Relaxed surfaces of CeZr11O24 (Cm)

Miller indices refer to the conventional cell with roughly a = 12.8 Å, b = 7.2 Å, c = 9.0 Å, beta = 91.7°. A slab's termination, or an adsorbate's site, needn't be the most stable one. Unless it was free, the lattice is the bulk crystal's, which may come from another functional.

A (001) slab (1 Ce, 24 O and 11 Zr atoms), relaxed in r2SCAN with the first 12 atoms held:
36
Lattice="7.2442 0 0 -3.6221 6.3735 0 0 0 23.3747" pbc="T T F"
O 0 2.412 9.518
O 3.622 2.439 9.595
O -1.842 5.145 9.832
O 1.842 5.145 9.832
Zr 1.831 1.138 10.435
Zr 5.413 1.138 10.435
Zr 0 4.311 10.447
Zr 3.622 4.309 10.409
O 3.622 0.208 10.928
O 0 0.278 11.031
O 1.715 3.014 11.336
O 5.529 3.014 11.336
O 3.791 0.34 6.58
O 0.085 0.304 6.688
O 1.802 3.114 6.871
O 5.45 3.144 6.887
Zr 0.022 2.197 7.468
Zr 3.641 2.151 7.466
Zr -1.906 5.42 7.601
Zr 1.74 5.471 7.577
O -0.019 4.641 8.149
O 3.593 4.562 8.119
O 1.919 0.939 8.398
O 5.419 0.964 8.415
O 3.623 4.384 12.486
O -0.002 4.495 12.478
O 1.922 0.93 12.772
O 5.322 0.934 12.784
Zr 0 6.28 13.335
Zr 1.846 3.218 13.401
Zr 5.396 3.214 13.4
Ce 3.624 6.366 13.523
O 0.001 2.364 14.065
O 3.619 2.424 14.167
O -1.746 5.136 14.271
O 1.744 5.133 14.269

A (001) slab (1 Ce, 24 O and 11 Zr atoms), relaxed in r2SCAN with the first 12 atoms held:
36
Lattice="7.2442 0 0 -3.6221 6.3735 0 0 0 23.3747" pbc="T T F"
O 3.791 0.34 6.592
O 0.085 0.304 6.7
O 1.802 3.114 6.883
O 5.45 3.144 6.899
Zr 0.022 2.197 7.48
Zr 3.641 2.151 7.478
Zr -1.906 5.42 7.613
Zr 1.74 5.471 7.589
O 3.593 4.562 8.131
O -0.019 4.641 8.161
O 1.919 0.939 8.41
O 5.419 0.964 8.427
O 0.042 2.39 9.532
O 3.64 2.392 9.588
O -1.853 5.181 9.804
O 1.812 5.193 9.808
Zr -0.016 4.291 10.358
Zr 3.594 4.285 10.395
Zr 1.813 1.168 10.478
Zr 5.424 1.162 10.493
O 3.616 0.203 11.041
O -0.002 0.308 11.072
O 1.817 3.076 11.291
O 5.462 3.073 11.288
O 0.008 4.439 12.423
O 3.631 4.459 12.477
O 1.917 1.011 12.788
O 5.325 1.011 12.79
Zr -0.001 6.234 13.267
Zr -1.848 3.259 13.383
Zr 1.86 3.259 13.386
Ce 0.003 0.057 13.526
O 0.003 2.397 14.071
O 3.626 2.556 14.187
O -1.694 5.186 14.23
O 1.705 5.186 14.229

A (001) slab with H2O added as an adsorbate (1 Ce, 2 H, 25 O and 11 Zr atoms), relaxed in r2SCAN with the first 12 atoms held:
39
Lattice="7.2442 0 0 -3.6221 6.3735 0 0 0 23.3747" pbc="T T F"
O -1.746 5.136 6.592
O 1.744 5.133 6.594
O 3.619 2.424 6.695
O 0.001 2.364 6.798
Ce 3.624 6.366 7.34
Zr 1.846 3.218 7.462
Zr 5.396 3.214 7.462
Zr 0 6.28 7.528
O 1.922 0.93 8.091
O 5.322 0.934 8.078
O 3.623 4.384 8.377
O -0.002 4.495 8.385
O -1.717 3.042 9.524
O 1.707 3.032 9.545
O 3.641 0.188 9.828
O 0.008 0.288 9.8
Zr 1.845 1.129 10.313
Zr 5.425 1.135 10.439
Zr 3.684 4.324 10.427
Zr 0.048 4.298 10.475
O 1.899 5.135 11.015
O -1.799 5.21 11.032
O 3.69 2.43 11.179
O -0.111 2.403 11.399
O 1.98 1.026 12.339
O 5.17 0.843 12.514
O 3.755 4.434 12.781
O 0.02 4.709 12.818
Zr -1.799 5.609 13.225
Zr 3.698 2.257 13.283
Zr 0.035 2.266 13.42
Zr 1.979 5.314 13.412
O 1.844 3.155 13.881
O 0.108 0.314 14.005
O 5.492 2.975 14.083
O 3.05 0.561 14.524
H 3.74 0.148 15.095
O 1.532 5.635 15.354
H 2.173 6.045 15.939

A (001) slab with H2O added as an adsorbate (1 Ce, 2 H, 25 O and 11 Zr atoms), relaxed in r2SCAN with the first 12 atoms held:
39
Lattice="7.2442 0 0 -3.6221 6.3735 0 0 0 23.3747" pbc="T T F"
O 3.791 0.34 6.592
O 0.085 0.304 6.7
O 1.802 3.114 6.883
O 5.45 3.144 6.899
Zr 0.022 2.197 7.48
Zr 3.641 2.151 7.478
Zr -1.906 5.42 7.613
Zr 1.74 5.471 7.589
O 3.593 4.562 8.131
O -0.019 4.641 8.161
O 1.919 0.939 8.41
O 5.419 0.964 8.427
O 0.065 2.377 9.502
O 3.609 2.386 9.618
O -1.896 5.202 9.806
O 1.835 5.199 9.799
Zr -0.026 4.31 10.379
Zr 3.589 4.281 10.373
Zr 1.795 1.148 10.466
Zr 5.358 1.123 10.491
O 3.588 0.144 10.918
O -0.042 0.327 11.175
O -1.706 3.055 11.23
O 1.689 3.097 11.267
O 3.635 4.324 12.426
O -0.079 4.446 12.527
O 2.006 1.087 12.838
O 5.152 1.116 12.867
Zr 1.731 3.241 13.32
Zr -1.813 3.271 13.299
Ce 7.236 0.003 13.511
Zr -0.016 6.238 13.569
O -0.04 2.361 14.07
O 1.771 5.151 14.147
O -1.899 5.167 14.22
O 3.563 2.853 14.442
H 3.56 2.134 15.115
O 3.571 0.512 15.487
H -0.188 6.35 16.271

A (001) slab with H2O added as an adsorbate (1 Ce, 2 H, 25 O and 11 Zr atoms), relaxed in r2SCAN with the first 12 atoms held:
39
Lattice="7.2442 0 0 -3.6221 6.3735 0 0 0 23.3747" pbc="T T F"
O -1.746 5.136 6.592
O 1.744 5.133 6.594
O 3.619 2.424 6.695
O 0.001 2.364 6.798
Ce 3.624 6.366 7.34
Zr 1.846 3.218 7.462
Zr 5.396 3.214 7.462
Zr 0 6.28 7.528
O 1.922 0.93 8.091
O 5.322 0.934 8.078
O 3.623 4.384 8.377
O -0.002 4.495 8.385
O 1.733 3.036 9.522
O -1.701 3.036 9.551
O 3.641 0.18 9.836
O -0.003 0.289 9.787
Zr 5.422 1.133 10.317
Zr 1.834 1.124 10.437
Zr 3.657 4.319 10.421
Zr 0.021 4.308 10.474
O -1.833 5.189 10.971
O 1.875 5.161 11.05
O 3.593 2.418 11.181
O 0.146 2.389 11.393
O 5.315 0.986 12.341
O 2.097 0.87 12.544
O 3.62 4.441 12.755
O 0.014 4.741 12.769
Zr 1.863 5.54 13.218
Zr 3.661 2.261 13.269
Zr 0.085 2.228 13.412
Zr -1.902 5.334 13.438
O -1.724 3.116 13.875
O -0.043 0.296 14.032
O 1.847 3.084 14.027
O 4.231 0.532 14.505
H 3.575 0.146 15.125
O -1.468 5.591 15.387
H -2.121 5.873 16.031

A (001) slab with H2O added as an adsorbate (1 Ce, 2 H, 25 O and 11 Zr atoms), relaxed in r2SCAN with the first 12 atoms held:
39
Lattice="7.2442 0 0 -3.6221 6.3735 0 0 0 23.3747" pbc="T T F"
O -1.746 5.136 6.592
O 1.744 5.133 6.594
O 3.619 2.424 6.695
O 0.001 2.364 6.798
Ce 3.624 6.366 7.34
Zr 1.846 3.218 7.462
Zr 5.396 3.214 7.462
Zr 0 6.28 7.528
O 1.922 0.93 8.091
O 5.322 0.934 8.078
O 3.623 4.384 8.377
O -0.002 4.495 8.385
O -1.716 3.033 9.548
O 1.728 3.034 9.524
O 3.63 0.183 9.834
O -0.008 0.286 9.784
Zr 5.422 1.13 10.319
Zr 1.83 1.118 10.432
Zr 3.613 4.303 10.421
Zr -0.013 4.297 10.475
O -1.868 5.168 10.978
O 1.844 5.17 11.043
O 3.569 2.408 11.188
O 0.105 2.381 11.383
O 5.288 0.983 12.344
O 2.063 0.853 12.535
O 3.57 4.426 12.765
O -0.014 4.718 12.77
Zr 1.829 5.543 13.221
Zr 3.609 2.247 13.277
Zr 0.024 2.211 13.405
Zr -1.935 5.317 13.425
O 5.468 3.109 13.873
O -0.087 0.278 14.03
O 1.789 3.041 14.033
O 4.196 0.525 14.507
H 3.534 0.135 15.119
O -1.513 5.589 15.377
H -2.179 5.936 15.974

A (001) slab with NH3 added as an adsorbate (1 Ce, 3 H, 1 N, 24 O and 11 Zr atoms), relaxed in r2SCAN with the first 12 atoms held:
40
Lattice="7.2442 0 0 -3.6221 6.3735 0 0 0 23.3747" pbc="T T F"
O -1.746 5.136 6.592
O 1.744 5.133 6.594
O 3.619 2.424 6.695
O 0.001 2.364 6.798
Ce 3.624 6.366 7.34
Zr 1.846 3.218 7.462
Zr 5.396 3.214 7.462
Zr 0 6.28 7.528
O 1.922 0.93 8.091
O 5.322 0.934 8.078
O 3.623 4.384 8.377
O -0.002 4.495 8.385
O 1.688 3.021 9.542
O -1.737 3.06 9.522
O 3.665 0.178 9.818
O 0.005 0.292 9.801
Zr 1.871 1.115 10.287
Zr 5.437 1.154 10.423
Zr 0.045 4.287 10.479
Zr 3.732 4.293 10.451
O -1.775 5.244 11.018
O 1.92 5.074 11.069
O 3.682 2.401 11.187
O -0.198 2.428 11.401
O 1.857 1.099 12.318
O 5.177 0.804 12.485
O 3.801 4.423 12.787
O 0.014 4.662 12.823
Zr 3.681 2.158 13.347
Zr 2.029 5.281 13.3
Zr -1.749 5.71 13.256
Zr 0.019 2.272 13.416
O 0.062 0.298 14.049
O 1.839 3.182 13.958
O 5.485 2.848 14.173
O 3.091 0.528 14.432
H 0.667 6.138 15.519
N 1.545 5.596 15.578
H 2.266 6.162 16.008
H 1.408 4.75 16.117

A (001) slab with NH3 added as an adsorbate (1 Ce, 3 H, 1 N, 24 O and 11 Zr atoms), relaxed in r2SCAN with the first 12 atoms held:
40
Lattice="7.2442 0 0 -3.6221 6.3735 0 0 0 23.3747" pbc="T T F"
O 3.791 0.34 6.592
O 0.085 0.304 6.7
O 1.802 3.114 6.883
O 5.45 3.144 6.899
Zr 0.022 2.197 7.48
Zr 3.641 2.151 7.478
Zr -1.906 5.42 7.613
Zr 1.74 5.471 7.589
O 3.593 4.562 8.131
O -0.019 4.641 8.161
O 1.919 0.939 8.41
O 5.419 0.964 8.427
O 0.046 2.393 9.518
O 3.623 2.382 9.593
O -1.871 5.181 9.804
O 1.817 5.19 9.808
Zr -0.023 4.294 10.38
Zr 3.591 4.274 10.373
Zr 5.372 1.138 10.491
Zr 1.798 1.154 10.468
O 3.586 0.174 10.998
O -0.03 0.331 11.111
O 5.468 3.047 11.275
O 1.76 3.066 11.288
O 3.607 4.426 12.429
O -0.054 4.436 12.477
O 1.947 1.019 12.837
O 5.237 1.015 12.839
Zr 1.83 3.229 13.376
Zr 5.361 3.246 13.368
Zr -0.026 6.206 13.403
Ce 7.22 0.03 13.485
O -0.052 2.357 14.099
O 1.729 5.133 14.229
O 3.586 2.685 14.28
O -1.846 5.139 14.262
N 3.583 0.343 15.713
H 3.593 1.363 15.759
H -0.868 6.328 16.143
H 0.781 6.317 16.15

A (001) slab with NH3 added as an adsorbate (1 Ce, 3 H, 1 N, 24 O and 11 Zr atoms), relaxed in r2SCAN with the first 12 atoms held:
40
Lattice="7.2442 0 0 -3.6221 6.3735 0 0 0 23.3747" pbc="T T F"
O 3.791 0.34 6.592
O 0.085 0.304 6.7
O 1.802 3.114 6.883
O 5.45 3.144 6.899
Zr 0.022 2.197 7.48
Zr 3.641 2.151 7.478
Zr -1.906 5.42 7.613
Zr 1.74 5.471 7.589
O 3.593 4.562 8.131
O -0.019 4.641 8.161
O 1.919 0.939 8.41
O 5.419 0.964 8.427
O 0.039 2.388 9.532
O 3.625 2.389 9.584
O -1.857 5.175 9.801
O 1.804 5.186 9.806
Zr -0.019 4.288 10.346
Zr 3.593 4.285 10.404
Zr 5.387 1.147 10.494
Zr 1.781 1.161 10.475
O 3.589 0.188 11.044
O -0.032 0.301 11.057
O 1.806 3.069 11.293
O 5.417 3.054 11.286
O -0.046 4.407 12.405
O 3.599 4.46 12.496
O 1.893 1.009 12.804
O 5.28 1.005 12.822
Zr -0.038 6.188 13.265
Zr 1.833 3.237 13.386
Zr 5.354 3.246 13.378
Ce -0.027 0.073 13.57
O -0.05 2.392 14.086
O 3.583 2.587 14.249
O 1.599 5.139 14.247
O -1.7 5.151 14.262
N 3.545 6.265 16.19
H -2.881 5.715 16.422
H 2.717 5.704 16.357
H -0.104 0.715 16.776

A (001) slab with NH3 added as an adsorbate (1 Ce, 3 H, 1 N, 24 O and 11 Zr atoms), relaxed in r2SCAN with the first 12 atoms held:
40
Lattice="7.2442 0 0 -3.6221 6.3735 0 0 0 23.3747" pbc="T T F"
O -1.746 5.136 6.592
O 1.744 5.133 6.594
O 3.619 2.424 6.695
O 0.001 2.364 6.798
Ce 3.624 6.366 7.34
Zr 1.846 3.218 7.462
Zr 5.396 3.214 7.462
Zr 0 6.28 7.528
O 1.922 0.93 8.091
O 5.322 0.934 8.078
O 3.623 4.384 8.377
O -0.002 4.495 8.385
O -1.699 3.025 9.541
O 1.783 3.056 9.541
O 3.598 0.19 9.823
O 0 0.284 9.788
Zr 5.396 1.116 10.32
Zr 1.801 1.146 10.406
Zr 3.562 4.261 10.444
Zr 0.004 4.258 10.484
O -1.866 5.124 11.045
O 1.816 5.22 11.001
O 3.647 2.357 11.213
O 0.17 2.412 11.39
O 5.507 1.016 12.382
O 2.011 0.873 12.483
O 3.535 4.461 12.66
O 0.015 4.669 12.731
Zr -1.956 5.3 13.179
Zr 1.779 5.578 13.248
Zr 3.672 2.148 13.337
Zr 0.104 2.156 13.493
O -1.786 3.206 13.912
O 1.881 3.018 14.035
O 0.103 0.173 14.134
O 4.053 0.42 14.349
N -0.108 2.32 15.916
H -0.988 1.893 16.185
H -0.095 3.272 16.264
H 0.65 1.809 16.354

A (001) slab with NH3 added as an adsorbate (1 Ce, 3 H, 1 N, 24 O and 11 Zr atoms), relaxed in r2SCAN with the first 12 atoms held:
40
Lattice="7.2442 0 0 -3.6221 6.3735 0 0 0 23.3747" pbc="T T F"
O -1.746 5.136 6.592
O 1.744 5.133 6.594
O 3.619 2.424 6.695
O 0.001 2.364 6.798
Ce 3.624 6.366 7.34
Zr 1.846 3.218 7.462
Zr 5.396 3.214 7.462
Zr 0 6.28 7.528
O 1.922 0.93 8.091
O 5.322 0.934 8.078
O 3.623 4.384 8.377
O -0.002 4.495 8.385
O -1.728 3.047 9.523
O 1.698 3.025 9.543
O 3.649 0.186 9.821
O 0.009 0.294 9.803
Zr 1.862 1.123 10.305
Zr 5.434 1.136 10.437
Zr 3.699 4.315 10.431
Zr 0.054 4.295 10.475
O 1.907 5.115 11.019
O -1.79 5.226 11.026
O 3.683 2.422 11.179
O -0.146 2.412 11.4
O 1.948 1.052 12.34
O 5.151 0.822 12.506
O 3.781 4.42 12.786
O 0.014 4.692 12.83
Zr -1.79 5.637 13.222
Zr 3.702 2.241 13.298
Zr 0.036 2.273 13.414
Zr 2.004 5.307 13.409
O 1.844 3.16 13.907
O 0.084 0.313 13.993
O 5.489 2.917 14.116
O 3.06 0.552 14.521
H 3.794 0.096 15.061
N 1.541 5.594 15.473
H 2.146 6.189 16.027
H 1.216 4.844 16.071

A (001) slab with NH3 added as an adsorbate (1 Ce, 3 H, 1 N, 24 O and 11 Zr atoms), relaxed in r2SCAN with the first 12 atoms held:
40
Lattice="7.2442 0 0 -3.6221 6.3735 0 0 0 23.3747" pbc="T T F"
O -1.746 5.136 6.592
O 1.744 5.133 6.594
O 3.619 2.424 6.695
O 0.001 2.364 6.798
Ce 3.624 6.366 7.34
Zr 1.846 3.218 7.462
Zr 5.396 3.214 7.462
Zr 0 6.28 7.528
O 1.922 0.93 8.091
O 5.322 0.934 8.078
O 3.623 4.384 8.377
O -0.002 4.495 8.385
O 1.695 3.023 9.541
O 5.487 3.055 9.525
O 3.653 0.174 9.826
O 0.001 0.291 9.795
Zr 1.858 1.118 10.292
Zr 5.433 1.148 10.423
Zr 3.695 4.277 10.449
Zr 0.021 4.293 10.48
O -1.807 5.223 11.023
O 1.892 5.086 11.06
O 3.658 2.384 11.2
O -0.198 2.421 11.388
O 1.818 1.072 12.325
O 5.185 0.812 12.489
O 3.75 4.418 12.782
O -0.005 4.659 12.813
Zr 1.99 5.283 13.307
Zr -1.775 5.684 13.261
Zr -0.028 2.232 13.406
Zr 3.642 2.161 13.352
O 1.786 3.146 13.955
O 0.027 0.271 14.076
O 5.448 2.866 14.159
O 3.092 0.504 14.415
N 1.517 5.54 15.6
H 0.652 6.102 15.555
H 1.358 4.678 16.105
H 2.249 6.073 16.053

A (001) slab (1 Ce, 24 O and 11 Zr atoms), relaxed in r2SCAN with the first 12 atoms held:
36
Lattice="7.2442 0 0 -3.6221 6.3735 0 0 0 23.3747" pbc="T T F"
O -1.746 5.136 6.592
O 1.744 5.133 6.594
O 3.619 2.424 6.695
O 0.001 2.364 6.798
Ce 3.624 6.366 7.34
Zr 1.846 3.218 7.462
Zr 5.396 3.214 7.462
Zr 0 6.28 7.528
O 1.922 0.93 8.091
O 5.322 0.934 8.078
O 3.623 4.384 8.377
O -0.002 4.495 8.385
O -1.71 3.027 9.541
O 1.761 3.058 9.536
O 3.601 0.177 9.828
O -0.002 0.278 9.779
Zr 5.401 1.118 10.317
Zr 1.806 1.144 10.394
Zr -0.01 4.273 10.478
Zr 3.548 4.259 10.453
O 1.811 5.212 11.019
O -1.89 5.108 11.06
O 3.61 2.365 11.213
O 0.137 2.383 11.358
O 5.442 1.024 12.368
O 1.997 0.852 12.456
O 3.527 4.437 12.725
O -0.005 4.628 12.715
Zr -1.961 5.305 13.208
Zr 1.75 5.606 13.274
Zr 3.609 2.133 13.357
Zr 0.034 2.183 13.4
O -1.781 3.16 13.951
O 0.029 0.225 14.094
O 1.793 2.955 14.056
O 3.964 0.374 14.313
